Relaxed surfaces of Ca3WO6 (R-3)

Miller indices refer to the conventional cell with roughly a = 9.4 Å, c = 11.0 Å. A slab's termination, or an adsorbate's site, needn't be the most stable one. Unless it was free, the lattice is the bulk crystal's, which may come from another functional.

A (11-20) slab (18 Ca, 36 O and 6 W atoms), relaxed in r2SCAN+U with the first 23 atoms held:
60
Lattice="6.5264 0 0 -0.3707 9.0901 0 0 0 28.9901" pbc="T T F"
O 2.486 8.093 12.12
O 5.875 3.481 12.19
Ca 3.54 3.709 12.272
O 2.795 1.59 12.73
O 5.967 6.178 12.775
Ca 0.355 1.446 12.851
O 5.098 0.03 13.117
O 1.644 4.686 13.141
W 3.263 0 13.726
W -0.185 4.545 13.726
O 4.511 4.404 14.312
O 1.058 9.06 14.336
Ca 5.801 7.644 14.602
O 0.188 2.912 14.677
O 3.361 7.5 14.723
Ca 2.616 5.381 15.181
O 3.669 0.998 15.333
O 0.281 5.609 15.263
Ca 1.545 1.686 16.076
Ca 4.796 2.859 16.056
O 2.672 3.547 16.8
O 5.69 8.026 16.87
Ca 3.354 8.254 16.952
O 5.662 7.896 7.493
Ca 3.419 8.034 7.734
O 2.591 5.925 7.938
O 6.153 1.531 8.072
Ca 0.213 6.003 8.195
O 4.886 4.683 8.523
O 1.513 8.994 8.467
W -0.311 9.078 8.865
W 3.191 4.728 9.254
O 1.319 4.429 9.582
O 4.303 8.878 9.578
Ca 6.017 2.986 9.8
O 3.531 3.01 9.98
O -0.019 7.322 9.975
Ca 2.785 0.799 10.442
O 0.462 0.971 10.55
O 3.476 5.675 10.756
Ca 1.288 6.305 11.447
Ca 4.715 7.568 11.369
O 6.179 1.666 17.436
O 2.556 6.117 17.435
Ca 0.162 5.974 17.524
O 1.833 0.152 17.844
O 4.942 4.513 17.762
W 0.004 0.038 18.397
W 3.115 4.493 18.439
O 4.311 9.029 18.933
O 1.272 4.5 19.137
Ca 5.96 3.057 19.243
O 3.588 2.96 19.416
O -0.031 7.458 19.376
Ca 2.725 0.866 19.91
O 0.396 1.079 19.927
O 3.649 5.655 19.867
Ca 1.637 6.458 20.467
Ca 4.564 7.551 20.611
O 2.63 8.189 21.216

A (01-12) slab (18 Ca, 36 O and 6 W atoms), relaxed in r2SCAN+U:
60
Lattice="6.5264 0 0 0 9.3598 0 0 0 27.4823" pbc="T T F"
O 3.444 3.659 7.647
O 6.424 8.333 7.609
Ca 4.634 7.047 7.818
Ca 5.754 3.679 7.925
O 5.632 1.555 8.133
O 2.578 6.27 8.21
Ca 3.388 1.526 8.537
W 6.197 0.018 9.081
O 1.067 4.064 9.121
W 2.87 4.688 9.145
O 4.264 8.806 9.059
O 4.822 5.275 9.194
O 1.464 0.614 9.281
Ca 2.39 7.915 10.044
O 3.3 3.079 10.22
O 0.081 7.84 10.246
Ca 0.012 5.585 10.681
O 5.781 0.968 10.8
O 2.452 5.666 10.77
Ca 1.16 2.309 10.932
Ca 4.44 2.34 12.063
O 6.344 3.742 12.099
O 3.165 8.367 12.145
Ca 5.613 8.52 12.248
O 5.508 6.226 12.688
O 2.307 1.613 12.752
Ca 3.176 6.136 12.902
O 4.142 4.097 13.609
W 2.707 0 13.741
W 5.97 4.68 13.741
O 0.873 8.759 13.704
O 4.541 0.601 13.779
O 1.272 5.263 13.874
Ca 2.238 3.224 14.58
O 3.107 7.747 14.73
O 6.433 3.134 14.794
Ca 6.327 0.84 15.234
O 2.25 0.993 15.337
O 5.597 5.618 15.384
Ca 0.974 7.02 15.42
Ca 4.254 7.051 16.551
O 2.962 3.694 16.712
O 6.159 8.392 16.683
Ca 5.403 3.775 16.802
O 5.333 1.519 17.237
O 2.114 6.281 17.263
Ca 3.024 1.445 17.438
O 3.95 8.746 18.202
O 0.592 4.085 18.288
W 2.544 4.672 18.337
O 1.15 0.554 18.423
O 4.347 5.296 18.361
W 5.743 9.342 18.402
Ca 2.026 7.834 18.945
O 2.836 3.09 19.272
O 6.308 7.805 19.349
Ca 6.186 5.681 19.557
Ca 0.78 2.313 19.664
O 1.97 5.701 19.835
O 5.517 1.027 19.874

A (11-20) slab (18 Ca, 36 O and 6 W atoms), relaxed in r2SCAN+U with the first 20 atoms held:
60
Lattice="6.5264 0 0 -0.3707 9.0901 0 0 0 28.3358" pbc="T T F"
Ca 1.545 1.686 12.21
Ca 4.796 2.859 12.19
O 2.672 3.547 12.934
O 5.69 8.026 13.003
Ca 3.354 8.254 13.085
O 2.609 6.135 13.543
O 6.153 1.633 13.589
Ca 0.17 5.991 13.664
O 4.913 4.575 13.93
O 1.83 0.141 13.954
W 0 0 14.54
W 3.078 4.545 14.54
O 1.243 4.515 15.15
O 4.326 8.949 15.125
Ca 5.986 3.099 15.415
O 3.546 2.955 15.536
O 0.003 7.457 15.491
Ca 2.801 0.836 15.994
O 0.466 1.064 16.076
O 3.484 5.543 16.146
Ca 1.259 6.247 7.585
Ca 4.479 7.449 7.637
O 5.865 3.438 8.33
O 2.431 7.876 8.422
Ca 3.577 3.538 8.484
O 2.733 1.524 8.842
O 5.898 6.183 8.854
Ca 0.375 1.465 8.979
O 5.073 0.044 9.17
O 1.642 4.651 9.199
W 6.324 4.506 9.813
W 3.22 0 9.856
O 4.477 4.351 10.419
O 1.022 9.079 10.49
Ca 5.784 7.639 10.745
O 0.189 2.886 10.793
O 3.406 7.519 10.895
Ca 2.611 5.4 11.288
O 0.273 5.601 11.35
O 3.659 0.997 11.454
Ca 4.661 7.303 16.795
Ca 1.281 6.114 16.897
O 2.486 8.033 17.538
O 5.889 3.579 17.728
Ca 3.568 3.749 17.821
O 2.809 1.544 18.258
O 5.987 6.308 18.287
O 5.186 0.028 18.412
Ca 0.367 1.644 18.476
O 1.696 4.794 18.655
W 2.722 8.954 19.089
W 6.293 4.594 19.395
O 4.889 0.726 19.685
O 4.484 4.589 19.827
O 1.068 8.982 19.785
Ca 5.735 7.645 20.073
O 0.344 3.103 20.2
O 3.37 7.597 20.191
Ca 2.552 5.511 20.537
O 0.312 5.795 20.759

A (21-34) slab (30 Ca, 60 O and 10 W atoms), relaxed in r2SCAN+U:
100
Lattice="6.5264 0 0 0.3707 20.81 0 0 0 24.1776" pbc="T T F"
O 5.85 12.418 7.627
Ca 4.565 2.815 7.701
Ca 0.353 6.534 7.704
O 4.493 10.261 7.683
O 1.614 20.458 7.721
O 2.423 6.869 7.857
Ca 3.497 12.375 7.942
O 2.537 2.011 8.02
O 0.193 8.898 8.019
O 6.272 4.34 8.06
Ca 2.617 9.003 8.133
O 6.426 16.778 8.05
O 4.665 0.66 8.163
W 6.217 10.714 8.238
O 1.559 11.132 8.228
O 3.614 14.567 8.187
Ca 6.071 14.712 8.342
Ca 1.565 18.075 8.36
W 2.83 0.166 8.456
O 3.733 19.206 8.494
Ca 4.983 17.601 9.463
Ca 6.368 0.293 9.568
O 4.195 3.99 9.651
Ca 3.262 6.161 9.745
O 5.628 6.333 9.662
O 1.305 14.198 9.762
O 2.763 16.654 9.756
W 6.048 4.437 9.934
O 6.02 10.76 10.034
W 3.141 14.823 9.981
O 2.315 0.43 10.173
O 6.483 2.594 10.193
Ca 2.311 2.81 10.246
O 3.367 8.565 10.225
O 3.535 12.831 10.204
O 6.859 18.889 10.233
O 1.355 4.923 10.301
Ca 5.734 8.414 10.445
O 4.961 15.225 10.384
Ca 1.454 12.041 10.647
O 4.543 18.594 11.617
Ca 4.622 11.551 11.73
O 5.495 0.107 11.751
O 5.724 4.614 11.848
O 1.042 8.159 11.758
Ca 6.767 14.993 11.759
O 2.633 15.029 11.874
O 2.512 10.543 12.002
Ca 2.59 17.435 11.96
W 2.892 8.659 12.089
W 6.341 19.064 12.089
O 3.272 6.774 12.176
Ca 3.566 20.693 12.218
O 3.151 2.289 12.303
O 6.587 12.704 12.33
Ca 5.544 2.324 12.418
Ca 1.162 5.766 12.448
O 4.743 9.159 12.42
O 6.816 17.211 12.427
O 1.613 19.534 12.56
Ca 4.331 5.276 13.53
Ca 6.577 8.903 13.732
O 0.824 2.093 13.793
O 4.43 12.395 13.876
Ca 3.474 14.507 13.932
O 5.823 19.238 13.944
O 2.25 4.487 13.974
O 2.417 8.753 13.953
O 5.828 14.724 13.985
O 3.47 16.887 14.005
O 6.291 6.558 14.144
W 2.644 2.495 14.197
W 6.263 12.88 14.243
O 3.022 0.663 14.421
O 4.48 3.119 14.415
Ca 2.523 11.156 14.433
O 6.683 10.984 14.515
O 1.59 13.328 14.527
Ca 5.943 17.024 14.609
Ca 1.172 20.527 14.714
W 2.955 17.152 15.722
O 2.423 18.922 15.684
Ca 6.241 2.606 15.835
Ca 4.59 20.052 15.817
O 4.226 6.185 15.95
W 6.094 6.603 15.939
O 2.171 2.751 15.991
Ca 3.168 8.314 16.044
O 1.12 16.657 16.015
O 5.886 0.54 16.127
O 6.04 12.977 16.118
Ca 2.288 4.943 16.235
O 5.592 8.419 16.159
O 3.248 15.307 16.157
O 3.362 10.449 16.32
O 1.292 7.057 16.494
Ca 5.432 10.783 16.474
Ca 1.22 14.502 16.476
O 4.542 17.67 16.457
O 6.461 4.9 16.55

A (12-32) slab (24 Ca, 48 O and 8 W atoms), relaxed in r2SCAN+U:
80
Lattice="9.0976 0 0 -0.266 11.4074 0 0 0 26.7248" pbc="T T F"
O 4.106 2.711 7.531
Ca 3.591 0.6 7.994
O 2.817 9.732 8.283
O 8.386 2.279 8.586
Ca 7.062 3.926 8.603
O 5.032 4.98 8.81
O 2.337 4.379 9.027
O 5 10.834 8.981
W 3.992 3.495 9.168
Ca 7.094 0.745 9.394
Ca 1.376 6.252 9.505
O 5.568 8.254 9.502
W 4.059 9.301 9.526
O 2.906 1.815 9.717
O 5.63 2.521 9.703
Ca 0.821 2.925 9.955
O 8.488 5 10.037
O 3.04 7.68 9.988
O 8.29 10.583 10.294
Ca 7.596 8.448 10.6
Ca 4.786 6.268 10.718
O 4.036 4.074 11.156
O 3.681 9.97 11.207
O 0.305 7.102 11.309
Ca 2.543 0.428 11.418
O 0.485 1.372 11.649
O 6.831 6.572 11.704
O 6.921 0.721 11.776
W 8.398 5.449 11.916
Ca 5.586 2.601 11.963
Ca 2.098 8.316 12.046
W 8.303 11.206 12.069
O 0.923 4.514 12.226
O 0.878 10.266 12.387
O 7.419 3.936 12.455
O 7.252 9.614 12.533
O 3.715 6.769 12.793
Ca 5.22 10.736 12.927
O 3.964 1.068 12.965
Ca 3.05 4.493 13.141
Ca 0.169 2.626 13.584
O 8.353 6.051 13.759
Ca 6.831 7.79 13.798
O 8.602 0.35 13.932
O 4.799 8.912 14.192
O 4.898 3.182 14.27
O 2.075 8.259 14.338
O 2.296 2.605 14.499
W 3.748 7.32 14.656
Ca 0.855 10.209 14.678
W 3.918 1.669 14.809
Ca 6.731 4.518 14.762
O 5.395 6.397 14.949
O 5.486 0.547 15.021
O 2.734 5.746 15.075
Ca 0.676 6.69 15.307
O 2.914 0.017 15.416
O 8.369 8.556 15.518
O 8.281 3.044 15.569
Ca 7.53 0.851 16.007
Ca 4.455 10.078 16.125
O 3.761 7.943 16.431
O 3.829 2.118 16.688
O -0.087 10.846 16.737
Ca 2.398 4.194 16.77
O 6.687 4.597 17.022
O 0.313 5.304 17.008
Ca 1.843 0.867 17.22
W 7.992 9.225 17.198
O 6.482 10.272 17.223
Ca 5.222 6.374 17.331
W 8.325 3.623 17.556
O 0.882 2.74 17.698
O 7.051 7.692 17.744
O 7.284 2.138 17.915
Ca 5.255 3.192 18.122
O 3.931 4.839 18.139
O 0.136 8.794 18.442
Ca 8.725 6.519 18.731
O 8.211 4.408 19.194
